Relaxed structures: Fm-3m LaP(100) on F-43m InP(110)

4 cells of LaP(100) on 3 of InP(110), with [001] along [001]; the film is strained by +3.2% and −2.7% in the plane and +0.4% along its normal. The learned potential PET-MAD placed the film on the substrate, for up to three pairs of terminations. DFT then relaxed up to 6 Å on each side of the interface, with the rest of the substrate held and the rest of the film rigid, and the same atoms of each slab alone.

The interface (33 In, 32 La and 65 P atoms), relaxed in r2SCAN+rVV10:
130
Lattice="0 5.886 0 -12.4861 0 0 0 0 60.48" pbc="T T F"
P -10.407 4.235 7.854
P -6.245 4.235 7.854
P -2.083 4.235 7.854
In -8.327 5.468 8.515
In -4.165 5.468 8.515
In -0.003 5.468 8.515
In -10.403 2.93 10.075
In -6.24 2.93 10.075
In -2.079 2.93 10.075
P -12.484 1.466 10.174
P -8.322 1.466 10.174
P -4.16 1.466 10.174
P -10.404 4.383 12.208
P -6.242 4.383 12.208
P -2.08 4.383 12.208
In -12.484 5.865 12.268
In -8.322 5.865 12.268
In -4.16 5.865 12.268
P -8.324 1.472 14.314
P -4.162 1.472 14.314
P 0 1.472 14.314
In -10.405 2.943 14.314
In -6.243 2.943 14.314
In -2.081 2.943 14.314
In -8.324 0 16.395
In -4.162 0 16.395
In 0 0 16.395
P -10.405 4.415 16.395
P -6.243 4.415 16.395
P -2.081 4.415 16.395
P -8.324 1.472 18.477
P -4.162 1.472 18.477
P 0 1.472 18.477
In -10.405 2.943 18.477
In -6.243 2.943 18.477
In -2.081 2.943 18.477
In -8.324 0 20.558
In -4.162 0 20.558
In 0 0 20.558
P -10.405 4.415 20.558
P -6.243 4.415 20.558
P -2.081 4.415 20.558
P -8.324 1.472 22.639
P -4.162 1.472 22.639
P 0 1.472 22.639
In -10.405 2.943 22.639
In -6.243 2.943 22.639
In -2.081 2.943 22.639
In 0 5.812 24.627
P -10.358 4.432 24.687
P -2.129 4.433 24.685
In -8.28 0.037 24.767
In -4.209 0.036 24.765
P -6.245 4.384 24.801
P -0.001 1.529 26.581
In -10.365 2.93 26.733
In -2.126 2.927 26.729
P -8.282 1.482 26.913
P -4.207 1.48 26.911
In -6.244 3.034 27.002
In -0.003 5.626 28.279
P -2.003 4.247 28.856
P -10.486 4.252 28.861
In -8.587 0.015 28.996
In -3.898 0.013 28.995
P -6.243 4.53 29.19
P -6.24 3.43 31.122
P -9.259 0.463 31.491
P -3.221 0.462 31.49
La -12.48 0.318 31.644
La -6.24 0.495 31.647
La -9.509 3.356 31.556
La -2.969 3.355 31.556
P -12.483 3.223 31.721
P -12.483 0.423 34.515
P -6.239 0.484 34.51
P -9.315 3.397 34.499
P -3.164 3.397 34.499
La -9.354 0.451 34.577
La -3.125 0.45 34.576
La -12.482 3.363 34.593
La -6.239 3.43 34.603
La -12.482 0.451 37.555
P -9.361 0.451 37.555
La -6.239 0.451 37.555
P -3.118 0.451 37.555
P -12.482 3.394 37.555
La -9.361 3.394 37.555
P -6.239 3.394 37.555
La -3.118 3.394 37.555
P -12.482 0.451 40.593
La -9.361 0.451 40.593
P -6.239 0.451 40.593
La -3.118 0.451 40.593
La -12.482 3.394 40.593
P -9.361 3.394 40.593
La -6.239 3.394 40.593
P -3.118 3.394 40.593
La -12.482 0.451 43.63
P -9.361 0.451 43.63
La -6.239 0.451 43.63
P -3.118 0.451 43.63
P -12.482 3.394 43.63
La -9.361 3.394 43.63
P -6.239 3.394 43.63
La -3.118 3.394 43.63
P -12.482 0.451 46.668
La -9.361 0.451 46.668
P -6.239 0.451 46.668
La -3.118 0.451 46.668
La -12.482 3.394 46.668
P -9.361 3.394 46.668
La -6.239 3.394 46.668
P -3.118 3.394 46.668
La -12.473 0.457 49.65
La -6.23 0.457 49.65
La -9.352 3.4 49.65
La -3.109 3.4 49.65
P -9.367 0.458 49.681
P -3.124 0.458 49.681
P -6.245 3.401 49.681
P -0.002 3.401 49.681
P -12.477 0.462 52.644
La -9.355 0.461 52.592
P -6.234 0.462 52.644
La -3.112 0.461 52.592
La -12.477 3.404 52.592
P -9.356 3.405 52.644
La -6.234 3.404 52.592
P -3.113 3.405 52.644

The strained slab of Fm-3m LaP(100) alone (32 La and 32 P atoms), relaxed in r2SCAN+rVV10:
64
Lattice="0 5.886 0 -12.4861 0 0 0 0 34.56" pbc="T T F"
P -9.362 0.48 6.735
P -3.119 0.48 6.735
P -12.485 3.423 6.735
P -6.242 3.423 6.735
La -12.48 0.479 6.759
La -6.237 0.479 6.758
La -9.358 3.422 6.759
La -3.114 3.422 6.759
P -12.482 0.477 9.703
La -9.358 0.477 9.703
P -6.238 0.477 9.703
La -3.115 0.477 9.703
La -12.479 3.42 9.703
P -9.36 3.421 9.703
La -6.236 3.42 9.702
P -3.117 3.421 9.703
La -12.482 0.474 12.729
P -9.361 0.474 12.729
La -6.239 0.474 12.729
P -3.118 0.474 12.729
P -12.482 3.417 12.729
La -9.361 3.417 12.729
P -6.239 3.417 12.729
La -3.118 3.417 12.729
P -12.482 0.474 15.766
La -9.361 0.474 15.766
P -6.239 0.474 15.766
La -3.118 0.474 15.766
La -12.482 3.417 15.766
P -9.361 3.417 15.766
La -6.239 3.417 15.766
P -3.118 3.417 15.766
La -12.482 0.474 18.804
P -9.361 0.474 18.804
La -6.239 0.474 18.804
P -3.118 0.474 18.804
P -12.482 3.417 18.804
La -9.361 3.417 18.804
P -6.239 3.417 18.804
La -3.118 3.417 18.804
P -12.482 0.474 21.841
La -9.361 0.474 21.841
P -6.239 0.474 21.841
La -3.118 0.474 21.841
La -12.482 3.417 21.841
P -9.361 3.417 21.841
La -6.239 3.417 21.841
P -3.118 3.417 21.841
La -12.473 0.48 24.823
La -6.23 0.48 24.823
La -9.351 3.423 24.823
La -3.108 3.423 24.823
P -9.367 0.481 24.855
P -3.124 0.481 24.855
P -6.245 3.424 24.855
P -0.002 3.424 24.855
P -12.477 0.485 27.818
La -9.355 0.485 27.766
P -6.234 0.485 27.818
La -3.112 0.485 27.766
La -12.477 3.428 27.766
P -9.356 3.428 27.818
La -6.234 3.428 27.766
P -3.113 3.428 27.818
